Relaxed point defects in Ta7C9Nb2K (P4/mmm)

Each is one defect in a periodic cell, named by the atoms that it adds and removes. Nearby atoms may have rearranged, and its site needn't be the most stable one. Unless it was free, the lattice is the bulk crystal's, which may come from another functional.

One interstitial He atom (C45HeK5Nb10Ta35), relaxed in r2SCAN with the lattice free:
96
Lattice="-3.156 -6.3119 0.0015 9.4679 3.156 -0.0001 18.9377 6.3054 23.8869" pbc="T T T"
Ta 1.595 -4.722 2.168
C 0.017 -3.145 2.229
C 3.172 -3.144 2.229
C 6.329 -3.144 2.227
Ta 1.594 -1.566 2.168
Ta 4.751 -1.567 2.168
Ta 7.906 -1.567 2.169
C 3.173 0.011 2.228
C 6.329 0.012 2.228
Ta 7.907 1.59 2.168
C 1.595 -4.722 4.42
C 4.75 -1.566 4.418
C 7.906 -1.566 4.418
C 7.907 1.59 4.417
C 11.063 1.591 4.417
Ta 3.174 -3.145 4.457
Ta 6.328 -3.144 4.46
Ta 3.171 0.014 4.457
Ta 6.327 0.011 4.457
Ta 9.486 0.014 4.457
Ta 4.744 -1.552 6.634
Ta 7.919 -1.559 6.635
Ta 11.062 -1.565 6.64
Ta 7.893 1.585 6.634
Ta 11.069 1.578 6.634
C 3.176 -3.143 6.68
C 6.328 -3.143 6.657
C 6.328 0.01 6.679
C 9.485 0.016 6.68
C 12.637 3.169 6.679
Nb 6.328 -3.142 8.719
Nb 6.324 0.006 8.769
Nb 9.488 0.021 8.769
Nb 12.648 0.009 8.769
Nb 12.632 3.173 8.769
C 7.9 -1.57 9
C 11.062 -1.565 8.999
C 7.912 1.597 8.999
C 11.056 1.597 9
C 14.224 1.585 8.999
He 6.33 -3.15 11.385
K 11.063 -1.57 11.913
K 7.973 -1.539 11.948
K 11.096 1.52 11.947
K 14.19 1.652 11.946
K 17.31 4.71 11.946
C 14.222 4.735 14.84
C 11.065 1.58 14.852
C 14.222 1.578 14.851
C 17.377 1.579 14.852
C 17.378 4.735 14.852
Nb 12.644 0.001 15.08
Nb 12.643 3.158 15.079
Nb 15.799 3.157 15.08
Nb 18.956 3.158 15.08
Nb 18.955 6.313 15.082
C 12.643 0.003 17.166
Ta 14.221 1.581 17.207
Ta 17.379 1.58 17.207
C 15.8 3.158 17.166
C 18.955 3.158 17.166
Ta 14.221 4.736 17.208
Ta 17.376 4.736 17.207
Ta 20.533 4.734 17.207
C 18.955 6.314 17.164
C 22.112 6.313 17.165
Ta 15.799 0.003 19.387
C 14.221 1.58 19.425
C 17.377 1.581 19.426
C 20.533 1.581 19.426
Ta 15.799 3.159 19.385
Ta 18.955 3.158 19.386
Ta 22.111 3.158 19.386
C 17.377 4.736 19.425
C 20.533 4.737 19.425
Ta 22.112 6.315 19.385
C 15.799 0.003 21.614
C 18.955 3.159 21.615
C 22.111 3.159 21.615
C 22.111 6.315 21.614
C 25.267 6.315 21.615
Ta 17.377 1.581 21.675
Ta 20.533 1.581 21.676
Ta 17.376 4.737 21.674
Ta 20.533 4.737 21.674
Ta 23.689 4.738 21.675
Ta 15.799 0.004 23.865
C 17.377 1.582 23.865
C 20.533 1.582 23.865
Ta 18.955 3.161 23.865
Ta 22.111 3.16 23.866
C 20.533 4.738 23.865
C 23.688 4.738 23.865
Ta 22.11 6.316 23.865
Ta 25.267 6.316 23.865
C 26.845 7.894 23.864
